Relaxed surfaces of TiAl2Ge (I4/mmm)

Miller indices refer to the conventional cell with roughly a = 3.8 Å, c = 16.9 Å. A slab's termination, or an adsorbate's site, needn't be the most stable one. Unless it was free, the lattice is the bulk crystal's, which may come from another functional.

A (114) slab (20 Al, 10 Ge and 10 Ti atoms), relaxed in r2SCAN:
40
Lattice="5.4237 0 0 2.7118 10.0288 0 0 0 23.9391" pbc="T T F"
Ge 2.712 3.661 7.141
Al 4.078 6.293 7.143
Al 6.769 6.293 7.143
Ge 5.424 8.69 7.163
Al 1.345 1.273 7.381
Al 4.079 1.273 7.382
Ti 2.712 8.673 7.536
Ti 5.424 3.862 7.567
Al 1.366 4.866 9.605
Al 4.058 4.867 9.605
Ge 2.712 7.242 9.604
Ge 5.424 2.36 9.708
Ti 5.424 7.323 9.692
Al 4.078 9.867 9.677
Al 6.769 9.867 9.677
Ti 2.712 2.409 9.778
Ge 5.424 5.844 11.881
Ti 2.712 5.872 11.873
Al 1.356 3.429 11.97
Al 4.068 3.429 11.97
Al 4.065 8.443 11.969
Al 6.783 8.444 11.97
Ge 2.712 1.014 12.058
Ti 5.424 0.986 12.066
Ti 5.424 4.449 14.161
Ge 2.712 4.498 14.231
Ti 5.424 9.564 14.247
Al 1.346 1.992 14.334
Al 4.078 1.991 14.334
Al 4.078 7.02 14.262
Al 6.769 7.02 14.262
Ge 2.712 9.645 14.335
Ti 2.712 2.996 16.372
Ti 2.712 8.214 16.403
Al 4.057 5.585 16.557
Al 6.791 5.585 16.558
Al 1.367 0.566 16.796
Al 4.057 0.565 16.796
Ge 5.423 3.197 16.798
Ge 5.423 8.197 16.776

A (112) slab (40 Al, 20 Ge and 20 Ti atoms), relaxed in r2SCAN:
80
Lattice="5.4237 0 0 0 17.7216 0 0 0 27.6086" pbc="T T F"
Al 1.366 4.225 7.541
Al 4.058 4.225 7.541
Ge 2.712 1.749 7.875
Ge 2.712 10.706 7.865
Ti 0 1.861 8.239
Ti 0 10.61 8.173
Al 1.379 8.324 8.384
Al 4.044 8.324 8.384
Al 1.364 17.216 8.433
Al 4.06 17.216 8.433
Ge 0 14.832 9.087
Ge 0 6.047 9.15
Ti 2.712 6.002 9.36
Ti 2.712 14.992 9.448
Al 1.369 12.474 9.667
Al 4.054 12.474 9.667
Al 1.359 3.517 10.063
Al 4.065 3.517 10.063
Ge 0 9.862 10.546
Ge 0 1.028 10.621
Ti 2.712 9.903 10.602
Ti 2.712 1.08 10.684
Al 1.353 7.569 11.152
Al 4.071 7.569 11.152
Al 1.345 16.464 11.191
Al 4.079 16.464 11.191
Ge 2.712 5.249 11.915
Ti 0 5.254 11.939
Ti 0 14.131 11.897
Ge 2.712 14.105 11.866
Al 1.352 11.646 12.372
Al 4.071 11.646 12.372
Al 1.355 2.74 12.629
Al 4.069 2.74 12.629
Ti 0 9.132 13.091
Ge 2.712 9.101 13.095
Ge 2.712 0.242 13.179
Ti 0 0.276 13.161
Al 1.356 6.786 13.804
Al 4.068 6.786 13.804
Al 1.356 15.647 13.804
Al 4.068 15.647 13.804
Ge 0 13.329 14.43
Ti 2.712 13.296 14.447
Ti 2.712 4.439 14.517
Ge 0 4.471 14.514
Al 1.357 10.831 14.98
Al 4.066 10.831 14.98
Al 1.36 1.926 15.237
Al 4.064 1.926 15.237
Ge 0 8.323 15.694
Ti 2.712 8.318 15.67
Ge 0 17.188 15.743
Ti 2.712 17.162 15.712
Al 1.367 14.83 16.418
Al 4.057 14.83 16.418
Al 1.359 6.003 16.456
Al 4.065 6.003 16.456
Ti 0 12.491 16.925
Ti 0 3.669 17.006
Ge 2.712 12.544 16.988
Ge 2.712 3.71 17.063
Al 1.353 10.054 17.546
Al 4.071 10.054 17.546
Al 1.342 1.098 17.942
Al 4.081 1.098 17.942
Ti 0 7.57 18.248
Ti 0 16.302 18.161
Ge 2.712 7.525 18.458
Ge 2.712 16.462 18.522
Al 1.332 5.248 19.225
Al 4.091 5.248 19.225
Al 1.348 14.077 19.175
Al 4.076 14.077 19.175
Ti 2.712 2.962 19.435
Ti 2.712 11.711 19.37
Ge 0 2.865 19.743
Ge 0 11.823 19.733
Al 1.346 9.347 20.068
Al 4.078 9.347 20.068

A (001) slab (8 Al, 4 Ge and 4 Ti atoms), relaxed in r2SCAN with the first 8 atoms held:
16
Lattice="3.8351 0 0 0 3.8351 0 0 0 29.5686" pbc="T T F"
Al 1.918 0 11.568
Al 0 1.918 11.568
Ti 1.918 1.918 13.711
Ge 0 0 13.783
Al 1.918 0 15.786
Al 0 1.918 15.786
Ge 0 0 17.788
Ti 1.918 1.918 17.86
Al 1.918 0 7.223
Al 0 1.918 7.223
Ge 1.918 1.918 9.322
Ti 0 0 9.41
Al 1.918 0 20.069
Al 0 1.918 20.069
Ti 0 0 22.151
Ge 1.918 1.918 22.407

A (116) slab (48 Al, 24 Ge and 24 Ti atoms), relaxed in r2SCAN:
96
Lattice="5.4237 0 0 0 23.439 0 0 0 26.4118" pbc="T T F"
Al 1.379 4.103 7.315
Al 4.044 4.103 7.315
Ge 2.712 6.469 7.673
Ge 2.712 18.251 7.811
Ti 0 6.471 8.048
Al 1.344 8.921 8.084
Al 4.08 8.921 8.084
Ti 0 18.185 8.096
Al 1.351 20.622 8.113
Al 4.073 20.622 8.113
Ge 0 11.253 8.517
Ge 0 22.948 8.534
Ti 2.712 11.153 8.908
Ti 2.712 22.886 8.916
Al 1.378 1.998 9.165
Al 4.046 1.998 9.165
Al 1.388 13.674 9.201
Al 4.035 13.674 9.201
Ge 0 15.87 9.362
Ge 0 4.522 9.792
Ti 2.712 16.268 9.838
Ti 2.712 4.546 9.896
Al 1.366 7.016 10.236
Al 4.058 7.016 10.236
Al 1.356 18.692 10.254
Al 4.068 18.692 10.254
Ge 2.712 9.354 10.679
Ge 2.712 21.047 10.683
Ti 0 21.115 10.75
Ti 0 9.398 10.756
Al 1.342 0.179 11.225
Al 4.081 0.179 11.225
Al 1.344 11.903 11.234
Al 4.08 11.903 11.234
Ge 2.712 2.646 11.754
Ti 0 2.7 11.759
Ti 0 14.425 11.763
Ge 2.712 14.393 11.763
Al 1.365 5.117 12.235
Al 4.058 5.117 12.235
Al 1.345 16.811 12.19
Al 4.078 16.811 12.19
Ge 0 7.499 12.646
Ti 2.712 7.55 12.632
Ti 2.712 19.254 12.643
Ge 0 19.219 12.664
Al 1.36 10.055 13.208
Al 4.064 10.055 13.208
Al 1.36 21.763 13.204
Al 4.064 21.763 13.204
Ge 0 12.599 13.748
Ti 2.712 0.829 13.78
Ge 0 0.88 13.766
Ti 2.712 12.563 13.769
Al 1.365 3.262 14.177
Al 4.058 3.262 14.177
Al 1.345 15.006 14.222
Al 4.078 15.006 14.222
Ti 0 17.393 14.649
Ge 2.712 17.425 14.649
Ti 0 5.679 14.653
Ge 2.712 5.733 14.658
Al 1.342 8.199 15.187
Al 4.081 8.199 15.187
Al 1.344 19.915 15.178
Al 4.08 19.915 15.178
Ti 0 10.703 15.662
Ge 2.712 10.771 15.729
Ti 0 22.42 15.655
Ge 2.712 22.464 15.733
Al 1.366 1.363 16.176
Al 4.058 1.363 16.176
Al 1.356 13.126 16.158
Al 4.068 13.126 16.158
Ti 2.712 3.833 16.515
Ge 0 3.857 16.62
Ti 2.712 15.55 16.574
Ge 0 15.948 17.05
Al 1.378 6.381 17.246
Al 4.046 6.381 17.246
Al 1.388 18.144 17.211
Al 4.035 18.144 17.211
Ti 2.712 8.932 17.496
Ti 2.712 20.665 17.504
Ge 0 8.869 17.878
Ge 0 20.565 17.895
Al 1.351 11.196 18.298
Al 4.073 11.196 18.298
Ti 0 13.633 18.316
Al 1.344 22.897 18.328
Al 4.08 22.897 18.328
Ti 0 1.908 18.364
Ge 2.712 13.567 18.601
Ge 2.712 1.91 18.739
Al 1.379 4.276 19.097
Al 4.044 4.276 19.097

A (114) slab (16 Al, 8 Ge and 8 Ti atoms), relaxed in RPBE:
32
Lattice="5.5003 0 0 2.7502 10.2001 0 0 0 21.759" pbc="T T F"
Al 4.135 6.447 7.147
Al 6.865 6.447 7.147
Ge 5.5 8.891 7.121
Ge 2.75 3.802 7.163
Al 1.36 1.343 7.416
Al 4.141 1.343 7.416
Ti 2.75 8.87 7.532
Ti 5.5 3.971 7.599
Al 1.391 5.004 9.643
Al 4.11 5.004 9.643
Ge 2.75 7.435 9.639
Ti 5.5 7.486 9.697
Al 4.135 10.078 9.716
Al 6.865 10.078 9.716
Ge 5.5 2.478 9.784
Ti 2.75 2.506 9.871
Ti 2.75 6.03 11.888
Ge 5.5 6.058 11.975
Al 4.115 8.658 12.043
Al 6.885 8.658 12.043
Ti 5.5 1.05 12.062
Ge 2.75 1.101 12.12
Al 1.391 3.532 12.116
Al 4.11 3.532 12.116
Ti 5.5 4.565 14.16
Ti 5.5 9.866 14.227
Al 4.141 7.193 14.344
Al 6.86 7.193 14.344
Al 1.365 2.089 14.612
Al 4.135 2.089 14.612
Ge 2.75 4.734 14.596
Ge 2.75 9.845 14.638

A (114) slab with Cl added as an adsorbate (32 Al, 1 Cl, 16 Ge and 16 Ti atoms), relaxed in RPBE with the first 32 atoms held:
65
Lattice="2.7502 10.2001 0 -11.0006 0 0 0 0 21.759" pbc="T T F"
Ge -8.25 3.802 5.913
Ge -2.75 3.802 5.913
Al -6.865 6.447 5.897
Al -4.135 6.447 5.897
Al -1.365 6.447 5.897
Al 1.365 6.447 5.897
Ge -5.5 8.891 5.871
Ge 0 8.891 5.871
Al -9.641 1.343 6.166
Al -6.86 1.343 6.166
Al -4.141 1.343 6.166
Al -1.36 1.343 6.166
Ti -5.5 3.971 6.349
Ti 0 3.971 6.349
Ti -8.25 8.87 6.282
Ti -2.75 8.87 6.282
Al -9.61 5.004 8.393
Al -6.891 5.004 8.393
Al -4.11 5.004 8.393
Al -1.391 5.004 8.393
Ge -8.25 7.435 8.389
Ge -2.75 7.435 8.389
Ti -5.5 7.486 8.447
Ti 0 7.486 8.447
Ge -5.5 2.478 8.534
Ge 0 2.478 8.534
Al -6.865 10.078 8.466
Al -4.135 10.078 8.466
Al -1.365 10.078 8.466
Al 1.365 10.078 8.466
Ti -8.25 2.506 8.621
Ti -2.75 2.506 8.621
Ti -8.255 6.021 10.629
Ti -2.745 6.021 10.628
Ge -5.5 6.048 10.717
Ge 0 6.054 10.728
Ti -5.506 1.054 10.798
Ge -2.75 1.102 10.848
Ti 0.006 1.06 10.799
Al -6.894 8.663 10.82
Al -4.108 8.66 10.824
Al -1.388 8.663 10.798
Al 1.389 8.663 10.799
Ge -8.251 1.061 10.937
Al -9.599 3.517 10.871
Al -6.898 3.513 10.867
Al -4.111 3.527 10.857
Al -1.388 3.529 10.86
Ti -5.499 4.57 12.897
Ti 0.002 4.561 12.906
Ti -0.001 9.883 12.951
Al -6.881 7.124 13.075
Al -4.123 7.124 13.08
Al -1.364 7.189 13.101
Al 1.362 7.187 13.102
Ti -5.501 9.814 13.24
Al -4.133 2.096 13.348
Ge -8.26 4.708 13.342
Ge -2.739 4.719 13.343
Ge -8.318 9.855 13.35
Ge -2.683 9.866 13.35
Al -9.639 2.075 13.365
Al -6.86 2.08 13.361
Al -1.367 2.091 13.353
Cl -5.498 9.135 15.474

A (114) slab with Cl added as an adsorbate (32 Al, 1 Cl, 16 Ge and 16 Ti atoms), relaxed in RPBE with the first 32 atoms held:
65
Lattice="2.7502 10.2001 0 -11.0006 0 0 0 0 21.759" pbc="T T F"
Ge -8.25 3.802 5.913
Ge -2.75 3.802 5.913
Al -6.865 6.447 5.897
Al -4.135 6.447 5.897
Al -1.365 6.447 5.897
Al 1.365 6.447 5.897
Ge -5.5 8.891 5.871
Ge 0 8.891 5.871
Al -9.641 1.343 6.166
Al -6.86 1.343 6.166
Al -4.141 1.343 6.166
Al -1.36 1.343 6.166
Ti -5.5 3.971 6.349
Ti 0 3.971 6.349
Ti -8.25 8.87 6.282
Ti -2.75 8.87 6.282
Al -9.61 5.004 8.393
Al -6.891 5.004 8.393
Al -4.11 5.004 8.393
Al -1.391 5.004 8.393
Ge -8.25 7.435 8.389
Ge -2.75 7.435 8.389
Ti -5.5 7.486 8.447
Ti 0 7.486 8.447
Ge -5.5 2.478 8.534
Ge 0 2.478 8.534
Al -6.865 10.078 8.466
Al -4.135 10.078 8.466
Al -1.365 10.078 8.466
Al 1.365 10.078 8.466
Ti -8.25 2.506 8.621
Ti -2.75 2.506 8.621
Ti -8.262 6.014 10.613
Ti -2.739 6.019 10.621
Ge -5.506 6.046 10.716
Ge 0.004 6.06 10.723
Ti -5.512 1.049 10.807
Ge -2.76 1.102 10.848
Ti -0.003 1.069 10.79
Al -4.122 8.671 10.802
Al -1.393 8.664 10.801
Al 1.383 8.662 10.79
Ge -8.252 1.081 10.894
Al -9.6 3.526 10.858
Al -6.889 3.527 10.871
Al -4.111 3.526 10.856
Al -1.387 3.536 10.862
Al -6.903 8.622 10.916
Ti -5.477 4.588 12.901
Ti 0.033 4.575 12.899
Al -4.062 7.109 13.017
Ti -0.004 9.889 12.952
Al -1.298 7.191 13.1
Al 1.457 7.216 13.102
Ti -5.486 9.858 13.094
Al -4.128 2.096 13.349
Ge -2.713 4.714 13.334
Ge -8.227 4.75 13.34
Ge -8.308 9.907 13.291
Al -9.625 2.103 13.364
Al -6.856 2.09 13.37
Al -1.361 2.106 13.351
Al -6.78 7.17 13.367
Ge -2.715 9.841 13.371
Cl -5.873 8.532 15.237

A (114) slab with Cl added as an adsorbate (32 Al, 1 Cl, 16 Ge and 16 Ti atoms), relaxed in RPBE with the first 32 atoms held:
65
Lattice="2.7502 10.2001 0 -11.0006 0 0 0 0 21.759" pbc="T T F"
Ge -8.25 3.802 5.913
Ge -2.75 3.802 5.913
Al -6.865 6.447 5.897
Al -4.135 6.447 5.897
Al -1.365 6.447 5.897
Al 1.365 6.447 5.897
Ge -5.5 8.891 5.871
Ge 0 8.891 5.871
Al -9.641 1.343 6.166
Al -6.86 1.343 6.166
Al -4.141 1.343 6.166
Al -1.36 1.343 6.166
Ti -5.5 3.971 6.349
Ti 0 3.971 6.349
Ti -8.25 8.87 6.282
Ti -2.75 8.87 6.282
Al -9.61 5.004 8.393
Al -6.891 5.004 8.393
Al -4.11 5.004 8.393
Al -1.391 5.004 8.393
Ge -8.25 7.435 8.389
Ge -2.75 7.435 8.389
Ti -5.5 7.486 8.447
Ti 0 7.486 8.447
Ge -5.5 2.478 8.534
Ge 0 2.478 8.534
Al -6.865 10.078 8.466
Al -4.135 10.078 8.466
Al -1.365 10.078 8.466
Al 1.365 10.078 8.466
Ti -8.25 2.506 8.621
Ti -2.75 2.506 8.621
Ti -8.248 6.041 10.649
Ge 0.007 6.044 10.707
Ge -5.507 6.055 10.708
Ti -2.751 6.06 10.715
Ti -5.497 1.067 10.791
Ti -0.003 1.051 10.818
Al -4.105 3.54 10.844
Al -1.391 3.534 10.844
Al -6.878 8.663 10.803
Al -4.107 8.664 10.839
Al -1.392 8.66 10.83
Al 1.377 8.655 10.799
Ge -8.257 1.102 10.863
Ge -2.744 1.098 10.857
Al -9.609 3.536 10.857
Al -6.893 3.538 10.856
Ti -5.515 4.576 12.888
Ti 0.016 4.563 12.893
Ti -5.5 9.883 12.976
Ti 0 9.87 12.969
Al -6.859 7.201 13.105
Al 1.359 7.192 13.106
Ge -2.75 4.562 13.215
Al -4.187 7.171 13.202
Al -1.312 7.168 13.196
Al -4.138 2.086 13.332
Al -1.361 2.068 13.341
Ge -8.25 4.727 13.34
Ge -2.755 9.904 13.273
Al -9.635 2.091 13.362
Al -6.865 2.108 13.351
Ge -8.245 9.835 13.397
Cl -2.744 7.13 15.2

A (114) slab with OH added as an adsorbate (32 Al, 16 Ge, 1 H, 1 O and 16 Ti atoms), relaxed in RPBE with the first 32 atoms held:
66
Lattice="2.7502 10.2001 0 -11.0006 0 0 0 0 21.759" pbc="T T F"
Ge -8.25 3.802 5.913
Ge -2.75 3.802 5.913
Al -6.865 6.447 5.897
Al -4.135 6.447 5.897
Al -1.365 6.447 5.897
Al 1.365 6.447 5.897
Ge -5.5 8.891 5.871
Ge 0 8.891 5.871
Al -9.641 1.343 6.166
Al -6.86 1.343 6.166
Al -4.141 1.343 6.166
Al -1.36 1.343 6.166
Ti -5.5 3.971 6.349
Ti 0 3.971 6.349
Ti -8.25 8.87 6.282
Ti -2.75 8.87 6.282
Al -9.61 5.004 8.393
Al -6.891 5.004 8.393
Al -4.11 5.004 8.393
Al -1.391 5.004 8.393
Ge -8.25 7.435 8.389
Ge -2.75 7.435 8.389
Ti -5.5 7.486 8.447
Ti 0 7.486 8.447
Ge -5.5 2.478 8.534
Ge 0 2.478 8.534
Al -6.865 10.078 8.466
Al -4.135 10.078 8.466
Al -1.365 10.078 8.466
Al 1.365 10.078 8.466
Ti -8.25 2.506 8.621
Ti -2.75 2.506 8.621
Ti -8.247 6.043 10.65
Ti -2.751 6.045 10.68
Ge 0.01 6.042 10.7
Ge -5.508 6.055 10.699
Ti -5.496 1.076 10.793
Ti -0.005 1.055 10.821
Al -4.108 3.54 10.836
Al -1.387 3.533 10.838
Al -6.882 8.665 10.807
Al 1.377 8.656 10.801
Ge -8.258 1.104 10.861
Ge -2.744 1.099 10.855
Al -9.607 3.539 10.855
Al -6.893 3.543 10.853
Al -4.103 8.658 10.863
Al -1.397 8.653 10.853
Ti -5.515 4.589 12.88
Ti 0.018 4.567 12.888
Ti -5.505 9.9 12.979
Ti 0.003 9.886 12.972
Al -6.853 7.214 13.12
Al 1.351 7.206 13.119
Ge -2.745 4.55 13.193
Al -4.178 7.148 13.193
Al -1.32 7.14 13.181
Al -6.873 2.145 13.35
Al -4.133 2.116 13.333
Al -1.36 2.076 13.345
Ge -8.251 4.753 13.344
Ge -2.759 9.995 13.281
Al -9.637 2.103 13.364
Ge -8.245 9.842 13.41
O -2.744 7.186 14.493
H -2.738 8.011 15.016

A (114) slab with OH added as an adsorbate (32 Al, 16 Ge, 1 H, 1 O and 16 Ti atoms), relaxed in RPBE with the first 32 atoms held:
66
Lattice="2.7502 10.2001 0 -11.0006 0 0 0 0 21.759" pbc="T T F"
Ge -8.25 3.802 5.913
Ge -2.75 3.802 5.913
Al -6.865 6.447 5.897
Al -4.135 6.447 5.897
Al -1.365 6.447 5.897
Al 1.365 6.447 5.897
Ge -5.5 8.891 5.871
Ge 0 8.891 5.871
Al -9.641 1.343 6.166
Al -6.86 1.343 6.166
Al -4.141 1.343 6.166
Al -1.36 1.343 6.166
Ti -5.5 3.971 6.349
Ti 0 3.971 6.349
Ti -8.25 8.87 6.282
Ti -2.75 8.87 6.282
Al -9.61 5.004 8.393
Al -6.891 5.004 8.393
Al -4.11 5.004 8.393
Al -1.391 5.004 8.393
Ge -8.25 7.435 8.389
Ge -2.75 7.435 8.389
Ti -5.5 7.486 8.447
Ti 0 7.486 8.447
Ge -5.5 2.478 8.534
Ge 0 2.478 8.534
Al -6.865 10.078 8.466
Al -4.135 10.078 8.466
Al -1.365 10.078 8.466
Al 1.365 10.078 8.466
Ti -8.25 2.506 8.621
Ti -2.75 2.506 8.621
Ti -8.233 6.016 10.62
Ti -2.757 6.017 10.617
Ge 0 6.047 10.713
Ge -5.49 6.059 10.721
Ti -0.016 1.045 10.811
Ge -8.269 1.106 10.844
Ti -5.509 1.075 10.789
Al -6.907 8.664 10.802
Al -4.132 8.665 10.782
Al 1.364 8.67 10.796
Ge -2.756 1.08 10.899
Al -9.61 3.526 10.853
Al -6.883 3.539 10.862
Al -4.095 3.528 10.856
Al -1.385 3.528 10.878
Al -1.419 8.616 10.939
Ti -5.449 4.58 12.9
Ti 0.042 4.597 12.904
Ti -5.521 9.899 12.947
Al 1.509 7.098 12.988
Al -6.747 7.191 13.101
Al -3.99 7.238 13.094
Ti 0.005 9.837 13.104
Al -9.632 2.101 13.347
Al -6.868 2.124 13.348
Ge -8.19 4.714 13.335
Ge -2.708 4.767 13.35
Ge -2.842 9.961 13.282
Al -4.122 2.109 13.358
Al -1.352 2.091 13.368
Al -1.213 7.169 13.419
Ge -8.227 9.833 13.386
O -0.516 8.427 14.674
H -1.16 8.812 15.295
